Relaxed point defects in PdSi64 (P-43m)

Each is one defect in a periodic cell, named by the atoms that it adds and removes. Nearby atoms may have rearranged, and its site needn't be the most stable one. Unless it was free, the lattice is the bulk crystal's, which may come from another functional.

One interstitial Cu atom (CuPd2Si128, charge +1), loosely relaxed in r2SCAN:
131
Lattice="10.9106 10.9106 0 10.9106 0 -10.9106 0 10.9106 -10.9106" pbc="T T T"
Si 17.768 17.737 -20.456
Si 15.046 15.039 -20.444
Si 20.467 20.437 -20.432
Si 12.341 12.42 -20.312
Si 10.954 10.928 -19.058
Si 16.42 16.381 -19.083
Si 19.122 19.084 -19.075
Si 13.689 13.774 -18.957
Si 12.31 9.544 -17.726
Si 9.565 12.281 -17.725
Si 15.049 12.279 -17.691
Si 17.772 15.005 -17.724
Si 12.247 15.069 -17.657
Si 15.035 17.733 -17.727
Si 20.496 17.726 -17.725
Si 17.764 20.464 -17.73
Si 10.945 8.182 -16.368
Si 8.217 10.909 -16.367
Si 13.662 10.908 -16.363
Si 16.418 13.648 -16.353
Si 19.132 16.369 -16.364
Si 16.41 19.092 -16.376
Si 10.921 13.632 -16.348
Si 13.676 16.385 -16.346
Si 12.306 6.81 -15.011
Si 9.58 9.544 -15.005
Si 15.043 9.553 -15.008
Si 6.845 12.269 -15.014
Si 12.307 12.28 -14.998
Si 17.764 12.27 -14.994
Si 9.57 15.016 -14.999
Si 15.036 15.001 -14.996
Si 20.495 15.006 -15.004
Si 12.298 17.727 -14.998
Si 17.763 17.727 -15.002
Si 15.05 20.459 -15.02
Si 13.71 8.144 -13.676
Si 5.502 10.898 -13.651
Si 10.942 10.909 -13.657
Si 8.172 13.67 -13.674
Si 19.113 13.661 -13.655
Si 13.731 19.044 -13.684
Si 10.945 5.457 -13.641
Si 8.222 8.177 -13.647
Si 16.396 10.912 -13.635
Si 13.67 13.639 -13.639
Si 10.939 16.363 -13.635
Si 16.409 16.357 -13.639
Si 12.292 20.327 -12.395
Si 12.309 4.094 -12.276
Si 9.578 6.817 -12.277
Si 15.042 6.81 -12.263
Si 6.857 9.535 -12.284
Si 12.37 9.487 -12.327
Si 17.754 9.54 -12.276
Si 4.119 12.258 -12.311
Si 9.52 12.332 -12.325
Si 15.034 12.279 -12.276
Si 20.457 12.298 -12.294
Si 6.842 15.02 -12.28
Si 12.308 15.002 -12.276
Si 17.762 15 -12.264
Si 9.553 17.709 -12.282
Si 15.05 17.708 -12.266
Si 2.767 10.825 -11.001
Si 10.945 2.764 -10.902
Si 8.216 5.457 -10.913
Si 13.66 5.458 -10.911
Si 5.504 8.171 -10.922
Si 10.944 8.164 -10.916
Si 16.397 8.183 -10.907
Si 8.198 10.902 -10.922
Pd 10.946 10.908 -10.922
Si 13.694 10.907 -10.913
Si 19.103 10.909 -10.913
Pd 0.279 10.96 -10.872
Si 5.491 13.64 -10.93
Si 16.396 13.635 -10.91
Si 10.942 13.656 -10.913
Si 8.206 16.358 -10.904
Si 13.669 16.361 -10.91
Si 10.922 19.047 -10.927
Si 4.126 9.513 -9.559
Si 12.303 17.723 -9.55
Si 9.563 4.096 -9.539
Si 6.846 6.805 -9.548
Si 12.306 6.82 -9.538
Si 9.528 9.495 -9.486
Si 15.035 9.542 -9.539
Cu 3.916 12.278 -9.532
Si 6.862 12.27 -9.544
Si 12.362 12.324 -9.486
Si 17.757 12.276 -9.542
Si 9.576 15 -9.543
Si 15.041 15.006 -9.548
Si 8.206 2.729 -8.182
Si 5.483 5.455 -8.185
Si 10.923 5.47 -8.188
Si 8.182 8.148 -8.155
Si 2.748 8.18 -8.187
Si 13.67 8.182 -8.182
Si 5.503 10.885 -8.173
Si 10.945 10.908 -8.162
Si 16.397 10.91 -8.185
Si 8.216 13.641 -8.179
Si 10.941 16.365 -8.185
Si 13.704 13.669 -8.148
Si 6.843 4.09 -6.816
Si 4.116 6.817 -6.824
Si 9.574 6.816 -6.801
Si 6.854 9.529 -6.79
Si 12.309 9.54 -6.813
Si 9.577 12.274 -6.819
Si 15.04 12.267 -6.81
Si 12.299 15.005 -6.812
Si 5.482 2.725 -5.456
Si 2.756 5.451 -5.461
Si 8.205 5.454 -5.456
Si 5.475 8.174 -5.454
Si 10.94 8.184 -5.454
Si 8.211 10.915 -5.458
Si 13.669 10.908 -5.457
Si 10.939 13.636 -5.456
Si 4.115 4.086 -4.093
Si 6.843 6.814 -4.089
Si 9.557 9.535 -4.102
Si 12.302 12.267 -4.096
Si 10.922 10.9 -2.766
Si 2.744 2.727 -2.735
Si 5.472 5.453 -2.733
Si 8.203 8.177 -2.731

One interstitial Cu atom (CuPd2Si128, charge -1), loosely relaxed in r2SCAN:
131
Lattice="10.9106 10.9106 0 10.9106 0 -10.9106 0 10.9106 -10.9106" pbc="T T T"
Si 15.018 15.011 -20.453
Si 17.728 17.715 -20.459
Si 12.332 12.316 -20.402
Si 20.409 20.398 -20.396
Si 10.915 10.907 -19.079
Si 13.682 13.664 -19.06
Si 16.371 16.364 -19.096
Si 19.061 19.055 -19.058
Si 12.27 9.547 -17.717
Si 9.554 12.275 -17.728
Si 15.021 12.262 -17.716
Si 12.279 15.007 -17.72
Si 17.734 15.012 -17.72
Si 15.008 17.727 -17.728
Si 20.47 17.718 -17.717
Si 17.727 20.46 -17.714
Si 10.915 8.188 -16.368
Si 8.19 10.912 -16.369
Si 13.64 10.911 -16.37
Si 10.916 13.636 -16.369
Si 16.37 13.639 -16.374
Si 13.645 16.365 -16.369
Si 19.095 16.366 -16.368
Si 16.369 19.094 -16.367
Si 12.274 6.812 -15.01
Si 9.557 9.549 -15.008
Si 15.016 9.552 -15.014
Si 6.818 12.27 -15.014
Si 12.28 12.273 -15.004
Si 17.724 12.27 -15.015
Si 9.559 15.012 -15.01
Si 15.012 15.002 -15.003
Si 20.466 15.012 -15.011
Si 12.275 17.718 -15.009
Si 17.731 17.722 -15.005
Si 15.015 20.46 -15.013
Si 13.684 8.144 -13.679
Si 8.201 8.171 -13.664
Si 5.459 10.913 -13.657
Si 10.916 10.912 -13.657
Si 8.154 13.677 -13.673
Si 19.056 13.68 -13.68
Si 13.68 19.053 -13.671
Si 10.913 5.459 -13.64
Si 16.37 10.912 -13.643
Si 13.642 13.641 -13.642
Si 10.915 16.367 -13.638
Si 16.368 16.367 -13.641
Si 12.275 4.101 -12.27
Si 9.549 6.817 -12.272
Si 15.017 6.808 -12.266
Si 6.835 9.526 -12.285
Si 12.34 9.486 -12.33
Si 17.73 9.544 -12.276
Si 4.072 12.309 -12.305
Si 9.501 12.332 -12.316
Si 15.008 12.278 -12.275
Si 20.401 12.334 -12.328
Si 6.821 15.02 -12.263
Si 12.28 15.008 -12.272
Si 17.724 15.014 -12.268
Si 9.552 17.725 -12.271
Si 15.013 17.71 -12.26
Si 12.334 20.398 -12.318
Si 10.914 2.743 -10.914
Si 8.184 5.458 -10.91
Si 13.645 5.454 -10.908
Si 5.453 8.171 -10.908
Si 10.914 8.169 -10.915
Si 16.372 8.183 -10.909
Si 2.746 10.906 -10.917
Cu 5.431 10.942 -10.889
Si 8.176 10.918 -10.913
Pd 10.935 10.91 -10.916
Si 13.664 10.912 -10.911
Si 19.074 10.91 -10.912
Si 16.369 13.64 -10.91
Si 5.467 13.651 -10.911
Si 10.915 13.664 -10.911
Si 8.194 16.367 -10.911
Si 13.635 16.366 -10.91
Si 10.915 19.072 -10.911
Si 9.55 4.094 -9.543
Si 6.814 6.807 -9.542
Si 12.279 6.817 -9.544
Si 4.074 9.514 -9.509
Si 9.502 9.503 -9.489
Si 15.011 9.545 -9.541
Si 6.853 12.304 -9.507
Si 12.331 12.335 -9.485
Si 17.731 12.278 -9.541
Si 9.563 15.019 -9.538
Si 15.014 15.015 -9.55
Si 12.266 17.714 -9.539
Si 8.186 2.731 -8.182
Si 5.456 5.459 -8.185
Si 10.916 5.454 -8.183
Si 2.689 8.153 -8.164
Si 8.151 8.156 -8.152
Si 13.642 8.183 -8.184
Si 5.463 10.909 -8.181
Si 10.914 10.917 -8.166
Si 16.372 10.911 -8.18
Si 8.222 13.679 -8.161
Si 10.915 16.367 -8.186
Si 13.68 13.677 -8.147
Si 6.821 4.097 -6.816
Si 4.093 6.816 -6.814
Si 9.556 6.814 -6.811
Si 12.277 9.547 -6.815
Si 6.815 9.553 -6.804
Si 9.557 12.279 -6.809
Si 15.015 12.27 -6.805
Si 12.274 15.015 -6.807
Si 5.46 2.728 -5.457
Si 2.733 5.461 -5.459
Si 8.188 5.458 -5.458
Si 5.458 8.185 -5.462
Si 10.915 8.185 -5.456
Si 8.189 10.913 -5.461
Si 13.641 10.91 -5.457
Si 10.914 13.638 -5.459
Si 4.102 4.104 -4.097
Si 6.821 6.82 -4.093
Si 9.55 9.548 -4.094
Si 12.27 12.273 -4.1
Si 2.706 2.756 -2.76
Si 5.463 5.458 -2.729
Si 8.188 8.182 -2.73
Si 10.914 10.911 -2.745
Pd 10.9 10.906 -0.007

One interstitial Cu atom (CuPd2Si128, atomic moments summing to 0.3 μB), loosely relaxed in r2SCAN:
131
Lattice="10.9106 10.9106 0 10.9106 0 -10.9106 0 10.9106 -10.9106" pbc="T T T"
Si 15.007 15.012 -20.451
Si 17.725 17.721 -20.459
Si 12.331 12.324 -20.4
Si 20.403 20.402 -20.398
Si 10.909 10.911 -19.078
Si 13.675 13.666 -19.056
Si 16.369 16.366 -19.096
Si 19.063 19.055 -19.058
Si 12.269 9.55 -17.721
Si 9.55 12.277 -17.723
Si 15.011 12.27 -17.71
Si 12.274 15.009 -17.72
Si 17.731 15.009 -17.724
Si 15.007 17.728 -17.727
Si 20.467 17.72 -17.716
Si 17.726 20.462 -17.723
Si 10.915 8.184 -16.368
Si 8.185 10.91 -16.369
Si 13.637 10.908 -16.365
Si 10.915 13.638 -16.365
Si 16.37 13.643 -16.368
Si 13.642 16.365 -16.368
Si 19.093 16.366 -16.368
Si 16.37 19.098 -16.37
Si 12.275 6.813 -15.01
Si 9.557 9.55 -15.011
Si 15.016 9.55 -15.013
Si 6.818 12.273 -15.011
Si 12.28 12.276 -15.002
Si 17.72 12.268 -15.011
Si 9.558 15.016 -15.01
Si 15.005 15.002 -15
Si 20.464 15.014 -15.01
Si 12.273 17.719 -15.009
Si 17.725 17.722 -15.007
Si 15.007 20.455 -15.011
Si 13.681 8.146 -13.678
Si 8.205 8.165 -13.671
Si 5.457 10.91 -13.656
Si 10.917 10.909 -13.656
Si 8.154 13.679 -13.676
Si 19.055 13.678 -13.681
Si 13.675 19.052 -13.671
Si 10.911 5.462 -13.64
Si 16.367 10.909 -13.639
Si 13.636 13.644 -13.639
Si 10.916 16.367 -13.636
Si 16.369 16.362 -13.639
Si 12.271 4.101 -12.269
Si 9.546 6.818 -12.272
Si 15.015 6.813 -12.269
Si 6.845 9.517 -12.293
Si 12.341 9.489 -12.328
Si 17.732 9.544 -12.277
Si 4.063 12.315 -12.31
Si 9.496 12.331 -12.324
Si 15.006 12.281 -12.28
Si 20.396 12.332 -12.328
Si 6.823 15.017 -12.268
Si 12.274 15.003 -12.269
Si 17.724 15.009 -12.266
Si 9.552 17.728 -12.273
Si 15.008 17.71 -12.268
Si 12.334 20.399 -12.324
Si 10.909 2.744 -10.913
Si 8.183 5.456 -10.91
Si 13.643 5.458 -10.912
Si 5.453 8.165 -10.91
Si 10.915 8.166 -10.917
Si 16.371 8.184 -10.911
Si 2.744 10.907 -10.915
Cu 5.434 10.939 -10.896
Si 8.176 10.918 -10.909
Pd 10.926 10.908 -10.915
Si 13.667 10.913 -10.914
Si 19.07 10.913 -10.909
Si 16.363 13.64 -10.91
Si 5.461 13.654 -10.909
Si 10.909 13.657 -10.907
Si 8.19 16.372 -10.909
Si 13.634 16.364 -10.911
Si 10.914 19.075 -10.911
Si 9.547 4.094 -9.54
Si 6.819 6.81 -9.541
Si 12.281 6.82 -9.542
Si 4.069 9.511 -9.505
Si 9.497 9.496 -9.488
Si 15.007 9.543 -9.543
Si 6.851 12.309 -9.501
Si 12.333 12.331 -9.487
Si 17.725 12.281 -9.54
Si 9.561 15.022 -9.543
Si 15.011 15.016 -9.549
Si 12.268 17.717 -9.545
Si 8.186 2.727 -8.181
Si 5.457 5.458 -8.184
Si 10.915 5.457 -8.184
Si 2.691 8.155 -8.161
Si 13.641 8.185 -8.18
Si 5.457 10.91 -8.169
Si 10.908 10.919 -8.167
Si 16.366 10.911 -8.184
Si 8.222 13.677 -8.163
Si 10.915 16.37 -8.182
Si 8.156 8.15 -8.146
Si 13.677 13.675 -8.149
Si 6.82 4.093 -6.818
Si 4.095 6.819 -6.816
Si 9.556 6.811 -6.806
Si 6.821 9.549 -6.805
Si 12.274 9.549 -6.819
Si 9.55 12.276 -6.808
Si 15.012 12.271 -6.808
Si 12.272 15.012 -6.811
Si 5.457 2.728 -5.456
Si 2.728 5.461 -5.464
Si 8.182 5.456 -5.456
Si 5.459 8.184 -5.46
Si 10.916 8.185 -5.455
Si 8.188 10.911 -5.453
Si 13.64 10.91 -5.459
Si 10.91 13.642 -5.46
Si 4.098 4.105 -4.1
Si 6.821 6.821 -4.09
Si 9.549 9.544 -4.09
Si 12.269 12.273 -4.103
Si 2.699 2.759 -2.763
Si 5.46 5.456 -2.727
Si 8.188 8.181 -2.728
Si 10.913 10.913 -2.745
Pd 10.907 10.907 -0.006
